Relaxed structures from a DFT study of these cases:
- p-toluidine adsorbed on amorphous SiO2 with 4.1 OH per nm²
- the reaction toluidine → C7H8N* + H* (by N-H scission, opening one of the surface's Si-O bonds; toluidine = p-toluidine) on amorphous SiO2 with 4.1 OH per nm²
- the reaction OH* + toluidine → C7H8N* + H2O (toluidine = p-toluidine) on amorphous SiO2 with 4.1 OH per nm²

They can include metastable forms and reference structures, such as a clean host or a free molecule. Learned potentials proposed many of the starting structures, and made any amorphous part.

A slab (C7H21NO60Si29), relaxed in r2SCAN+rVV10 with the first 34 atoms held:
118
Lattice="12.0481 0 0 -0.1842 12.0409 0 0 0 32.5" pbc="T T F"
H 6.495 8.504 6
H 1.397 2.37 6.221
H 5.891 4.253 6.189
H 11.44 11.547 6.236
O 0.269 11.59 6.618
O 0.771 2.226 6.933
O 8.161 3.645 7.092
H 10.634 4.226 7.212
Si 6.606 3.958 7.436
Si 6.571 8.685 7.449
Si 0.771 0.764 7.654
O 7.192 10.182 7.744
H 2.94 4.14 7.884
Si 9.444 3.98 8.027
O 5.941 2.668 8.148
O 7.549 7.546 8.092
O 5.076 8.57 8.086
O 2.237 0.405 8.21
O 6.488 5.182 8.481
O 9.145 0.083 8.704
O 11.695 0.874 8.784
O 9.067 5.368 8.81
O 3.884 10.753 8.875
O 9.703 2.679 8.951
Si 7.654 6.183 8.968
Si 7.948 10.878 9
Si 3.326 0.06 9.346
Si 10.2 1.178 9.301
Si 4.285 9.267 9.312
O 8.806 9.659 9.647
O 2.968 8.441 9.835
O 6.863 11.426 10.101
O 5.329 9.28 10.562
O 2.308 11.819 10.685
Si 2.974 4.296 9.348
O 2.842 5.876 9.585
O 4.459 1.181 9.662
Si 5.351 2.535 9.667
O 4.377 3.781 9.97
O 1.805 3.505 10.153
O 7.277 6.48 10.499
Si 2.808 7.057 10.661
O 6.511 2.645 10.815
O 10.374 1.094 10.897
Si 9.219 9.472 11.213
O 1.426 6.936 11.517
O 10.711 9.977 11.527
O 11.725 3.318 11.584
O 4.149 7.034 11.593
Si 1.302 3.32 11.687
O 9.011 7.956 11.708
Si 7.128 11.501 11.703
O 9.044 3.189 11.756
Si 10.451 2.376 11.883
Si 7.661 7.088 11.932
Si 4.992 8.401 11.909
O 7.974 0.884 12.024
Si 7.605 2.453 12.003
O 8.21 10.378 12.09
Si 2.043 0.266 12.162
O 1.87 1.891 12.246
O 6.427 7.985 12.522
O 0.452 11.607 12.517
O 1.761 4.604 12.608
O 5.911 11.331 12.745
O 4.012 9.272 12.829
Si 1.115 6.105 12.898
Si 11.405 10.496 12.896
O 7.908 5.903 12.981
O 2.948 11.733 13.215
O 10.741 1.788 13.357
O 11.644 5.827 13.397
O 7.146 2.795 13.519
O -0.022 9.173 13.588
Si 3.46 10.348 13.899
O 10.317 11.214 13.89
O 1.695 7.126 14.054
H 11.591 2.996 14.268
Si 6.03 11.298 14.4
Si 10.325 0.686 14.481
H 8.108 10.492 14.475
Si 8.323 5.988 14.551
Si 1.102 8.56 14.589
O 2.286 9.637 14.719
O 8.793 1.011 14.832
O 9.572 5.012 14.784
Si 11.196 5.112 14.831
Si 7.424 1.901 14.883
O 7.245 10.325 14.872
O 4.65 10.67 14.931
O 6.28 0.763 14.956
O 11.841 3.629 14.956
H 6.221 5.369 14.978
O 8.731 7.504 14.966
H 8.041 8.162 15.118
O 7.06 5.441 15.441
O 11.327 0.798 15.736
H 11.537 1.683 16.058
H 7.318 3.794 16.06
O 11.705 5.857 16.144
N 0.347 8.449 16.133
O 7.396 2.832 16.176
H 11.834 6.835 16.17
H 11.568 9.031 16.205
H 2.359 6.829 16.748
C 1.142 8.503 17.317
C 2.183 7.597 17.493
H 0.081 10.167 18.167
C 0.887 9.452 18.302
C 2.967 7.658 18.637
H 3.773 6.944 18.762
C 1.669 9.491 19.447
C 2.729 8.603 19.632
H 1.456 10.234 20.207
H 4.358 9.457 20.745
C 3.595 8.681 20.855
H 4.111 7.739 21.037
H 3.01 8.927 21.742

A slab (C7H19NO59Si29), relaxed in r2SCAN+rVV10 with the first 34 atoms held:
115
Lattice="12.0481 0 0 -0.1842 12.0409 0 0 0 32.5" pbc="T T F"
H 6.495 8.504 6
H 1.397 2.37 6.221
H 5.891 4.253 6.189
H 11.44 11.547 6.236
O 0.269 11.59 6.618
O 0.771 2.226 6.933
O 8.161 3.645 7.092
H 10.634 4.226 7.212
Si 6.606 3.958 7.436
Si 6.571 8.685 7.449
Si 0.771 0.764 7.654
O 7.192 10.182 7.744
H 2.94 4.14 7.884
Si 9.444 3.98 8.027
O 5.941 2.668 8.148
O 7.549 7.546 8.092
O 5.076 8.57 8.086
O 2.237 0.405 8.21
O 6.488 5.182 8.481
O 9.145 0.083 8.704
O 11.695 0.874 8.784
O 9.067 5.368 8.81
O 3.884 10.753 8.875
O 9.703 2.679 8.951
Si 7.654 6.183 8.968
Si 7.948 10.878 9
Si 3.326 0.06 9.346
Si 10.2 1.178 9.301
Si 4.285 9.267 9.312
O 8.806 9.659 9.647
O 2.968 8.441 9.835
O 6.863 11.426 10.101
O 5.329 9.28 10.562
O 2.308 11.819 10.685
Si 3.006 4.297 9.329
O 3.009 5.894 9.454
O 4.472 1.164 9.662
Si 5.361 2.519 9.667
O 4.374 3.746 9.987
O 1.795 3.604 10.157
O 7.322 6.42 10.535
Si 2.851 7.019 10.57
O 6.526 2.643 10.803
O 10.353 1.098 10.902
Si 9.186 9.483 11.223
O 1.411 6.781 11.282
O 10.661 10.023 11.536
O 11.733 3.27 11.577
O 4.136 7.025 11.573
Si 1.302 3.312 11.676
O 8.998 7.966 11.716
Si 7.098 11.498 11.706
O 9.044 3.184 11.784
Si 10.45 2.358 11.925
Si 4.961 8.398 11.909
O 7.959 0.872 12.009
Si 7.606 2.443 11.999
Si 7.656 7.084 11.965
Si 2.012 0.283 12.135
O 8.164 10.366 12.112
O 1.966 1.915 12.203
O 0.337 11.786 12.366
O 6.407 7.997 12.49
O 1.705 4.569 12.653
Si 1.186 6.116 12.75
O 5.857 11.347 12.735
Si 11.433 10.585 12.837
O 3.969 9.253 12.85
O 7.936 6.049 13.167
O 11.721 6.134 13.35
O 2.766 11.616 13.258
O 10.702 1.812 13.416
O 0.234 9.312 13.361
O 7.112 2.757 13.51
O 1.97 7.17 13.72
Si 3.363 10.269 13.954
O 10.443 11.247 13.961
Si 1.169 8.447 14.371
Si 5.927 11.298 14.389
Si 10.261 0.714 14.515
H 7.997 10.471 14.591
O 8.668 0.847 14.741
Si 8.24 6.463 14.724
O 9.706 7.185 14.741
H 1.192 0.484 14.818
Si 11.196 6.594 14.839
Si 7.361 1.838 14.851
O 2.276 9.498 14.884
O 7.099 10.284 14.886
O 4.553 10.682 14.942
O 6.163 0.759 14.96
H 3.319 1.707 14.968
H 7.023 8.337 15.132
O 7.112 7.4 15.366
O 0.15 7.747 15.424
C 1.269 1.355 15.456
H 4.207 4.272 15.523
C 2.47 2.038 15.557
O 8.357 5.112 15.627
O 11.088 5.316 15.837
H 9.275 4.945 15.909
N 10.97 1.102 16.021
H 7.607 3.689 16.034
H 11.812 4.693 16
C 0.153 1.748 16.195
O 7.402 2.739 16.167
C 2.617 3.132 16.413
C 3.921 3.867 16.497
H 10.299 1.316 16.747
H 4.73 3.204 16.814
C 0.3 2.81 17.092
C 1.516 3.484 17.194
H 3.869 4.697 17.202
H 11.509 3.106 17.714
H 1.606 4.303 17.902

A slab (C7H19NO59Si29), relaxed in r2SCAN+rVV10 with the first 34 atoms held:
115
Lattice="12.0481 0 0 -0.1842 12.0409 0 0 0 32.5" pbc="T T F"
H 6.495 8.504 6
H 1.397 2.37 6.221
H 5.891 4.253 6.189
H 11.44 11.547 6.236
O 0.269 11.59 6.618
O 0.771 2.226 6.933
O 8.161 3.645 7.092
H 10.634 4.226 7.212
Si 6.606 3.958 7.436
Si 6.571 8.685 7.449
Si 0.771 0.764 7.654
O 7.192 10.182 7.744
H 2.94 4.14 7.884
Si 9.444 3.98 8.027
O 5.941 2.668 8.148
O 7.549 7.546 8.092
O 5.076 8.57 8.086
O 2.237 0.405 8.21
O 6.488 5.182 8.481
O 9.145 0.083 8.704
O 11.695 0.874 8.784
O 9.067 5.368 8.81
O 3.884 10.753 8.875
O 9.703 2.679 8.951
Si 7.654 6.183 8.968
Si 7.948 10.878 9
Si 3.326 0.06 9.346
Si 10.2 1.178 9.301
Si 4.285 9.267 9.312
O 8.806 9.659 9.647
O 2.968 8.441 9.835
O 6.863 11.426 10.101
O 5.329 9.28 10.562
O 2.308 11.819 10.685
Si 3.005 4.298 9.329
O 3.009 5.894 9.455
O 4.471 1.165 9.662
Si 5.36 2.52 9.667
O 4.373 3.746 9.987
O 1.794 3.604 10.157
O 7.323 6.42 10.536
Si 2.851 7.019 10.571
O 6.526 2.645 10.801
O 10.354 1.099 10.902
Si 9.188 9.483 11.223
O 1.411 6.782 11.283
O 10.663 10.022 11.534
O 11.735 3.27 11.579
O 4.136 7.026 11.574
Si 1.303 3.312 11.677
O 8.998 7.967 11.715
Si 7.099 11.498 11.707
O 9.045 3.186 11.78
Si 10.45 2.359 11.924
Si 4.961 8.399 11.91
O 7.958 0.874 12.007
Si 7.607 2.445 11.996
Si 7.656 7.085 11.965
Si 2.013 0.284 12.135
O 8.167 10.368 12.111
O 1.967 1.915 12.204
O 0.338 11.786 12.369
O 6.406 7.998 12.491
O 1.707 4.569 12.652
O 5.86 11.346 12.737
Si 1.187 6.116 12.752
O 3.969 9.254 12.85
Si 11.433 10.584 12.837
O 7.938 6.05 13.168
O 2.767 11.619 13.259
O 10.698 1.814 13.416
O 11.724 6.13 13.354
O 0.232 9.311 13.363
O 7.115 2.76 13.508
O 1.971 7.171 13.72
Si 3.363 10.27 13.954
O 10.441 11.248 13.959
Si 1.17 8.447 14.372
Si 5.926 11.302 14.391
Si 10.257 0.714 14.512
H 8.001 10.501 14.627
O 8.662 0.842 14.736
Si 8.242 6.464 14.725
O 9.71 7.183 14.743
H 1.182 0.541 14.789
Si 7.36 1.839 14.847
Si 11.199 6.592 14.843
O 2.276 9.499 14.884
O 7.1 10.293 14.897
O 4.553 10.682 14.942
O 6.158 0.765 14.956
H 3.299 1.776 14.967
H 7.028 8.34 15.132
O 7.116 7.404 15.365
O 0.153 7.746 15.427
C 1.254 1.395 15.451
C 2.449 2.085 15.566
H 4.087 4.46 15.626
O 8.356 5.114 15.629
O 11.088 5.316 15.844
H 9.272 4.946 15.913
N 10.961 1.101 16.02
H 7.609 3.69 16.032
H 11.813 4.698 16.021
C 0.137 1.757 16.204
O 7.405 2.739 16.164
C 2.589 3.156 16.452
C 3.885 3.905 16.547
H 4.726 3.224 16.699
H 10.29 1.287 16.752
C 0.277 2.797 17.128
C 1.487 3.479 17.244
H 3.875 4.62 17.369
H 11.484 3.071 17.758
H 1.572 4.278 17.974

A slab (C7H21NO60Si29), relaxed in r2SCAN+rVV10 with the first 34 atoms held:
118
Lattice="12.0481 0 0 -0.1842 12.0409 0 0 0 32.5" pbc="T T F"
H 6.495 8.504 6
H 1.397 2.37 6.221
H 5.891 4.253 6.189
H 11.44 11.547 6.236
O 0.269 11.59 6.618
O 0.771 2.226 6.933
O 8.161 3.645 7.092
H 10.634 4.226 7.212
Si 6.606 3.958 7.436
Si 6.571 8.685 7.449
Si 0.771 0.764 7.654
O 7.192 10.182 7.744
H 2.94 4.14 7.884
Si 9.444 3.98 8.027
O 5.941 2.668 8.148
O 7.549 7.546 8.092
O 5.076 8.57 8.086
O 2.237 0.405 8.21
O 6.488 5.182 8.481
O 9.145 0.083 8.704
O 11.695 0.874 8.784
O 9.067 5.368 8.81
O 3.884 10.753 8.875
O 9.703 2.679 8.951
Si 7.654 6.183 8.968
Si 7.948 10.878 9
Si 3.326 0.06 9.346
Si 10.2 1.178 9.301
Si 4.285 9.267 9.312
O 8.806 9.659 9.647
O 2.968 8.441 9.835
O 6.863 11.426 10.101
O 5.329 9.28 10.562
O 2.308 11.819 10.685
Si 3.017 4.294 9.327
O 3.024 5.891 9.449
O 4.47 1.164 9.662
Si 5.366 2.514 9.669
O 4.384 3.745 9.99
O 1.807 3.593 10.149
O 7.325 6.418 10.538
Si 2.849 7.016 10.561
O 6.525 2.619 10.81
O 10.347 1.097 10.902
O 1.399 6.777 11.249
Si 9.192 9.477 11.218
O 11.725 3.28 11.537
O 10.671 10.015 11.511
O 4.128 7.024 11.575
Si 1.291 3.317 11.662
O 9.003 7.962 11.716
Si 7.103 11.491 11.706
O 9.034 3.183 11.77
Si 10.446 2.368 11.912
Si 4.963 8.393 11.903
O 7.957 0.862 12.046
Si 7.605 2.436 12.012
Si 7.662 7.08 11.968
Si 2.003 0.287 12.135
O 8.165 10.355 12.104
O 1.944 1.919 12.214
O 0.336 11.784 12.388
O 6.403 7.984 12.493
O 1.69 4.58 12.63
Si 1.177 6.129 12.725
O 5.856 11.321 12.726
O 3.969 9.255 12.84
Si 11.398 10.598 12.832
O 7.954 6.051 13.174
O 11.721 6.146 13.342
O 2.77 11.642 13.273
O 10.717 1.846 13.401
O 0.186 9.332 13.396
O 7.113 2.771 13.518
O 1.959 7.213 13.665
Si 3.374 10.275 13.939
O 10.347 11.264 13.887
Si 1.16 8.464 14.358
Si 5.953 11.285 14.377
Si 10.305 0.741 14.513
H 3.849 2.195 14.506
H 4.673 4.507 14.504
H 8.03 10.467 14.586
Si 8.269 6.45 14.733
O 8.742 0.987 14.837
Si 11.226 6.581 14.848
O 9.735 7.166 14.769
O 6.216 0.739 14.939
Si 7.369 1.874 14.882
O 2.273 9.519 14.866
O 7.128 10.272 14.871
O 4.565 10.685 14.933
C 3.38 2.933 15.148
H 4.203 6.939 15.108
H 7.067 8.332 15.141
C 3.846 4.24 15.156
H 2.444 0.613 15.439
O 7.144 7.395 15.375
O 0.185 7.734 15.433
O 8.37 5.093 15.626
O 11.167 0.941 15.844
H 0.105 1.035 15.784
O 11.157 5.285 15.828
H 9.275 4.891 15.918
N 1.858 1.215 16.006
C 2.337 2.553 15.989
H 11.956 4.76 15.981
C 3.299 5.204 16.004
H 7.504 3.715 16.085
C 3.888 6.58 16.088
O 7.226 2.784 16.183
H 3.18 7.295 16.51
H 4.778 6.58 16.723
C 1.748 3.512 16.813
C 2.235 4.817 16.821
H 1.839 0.84 16.948
H 0.939 3.223 17.477
H 1.792 5.545 17.495
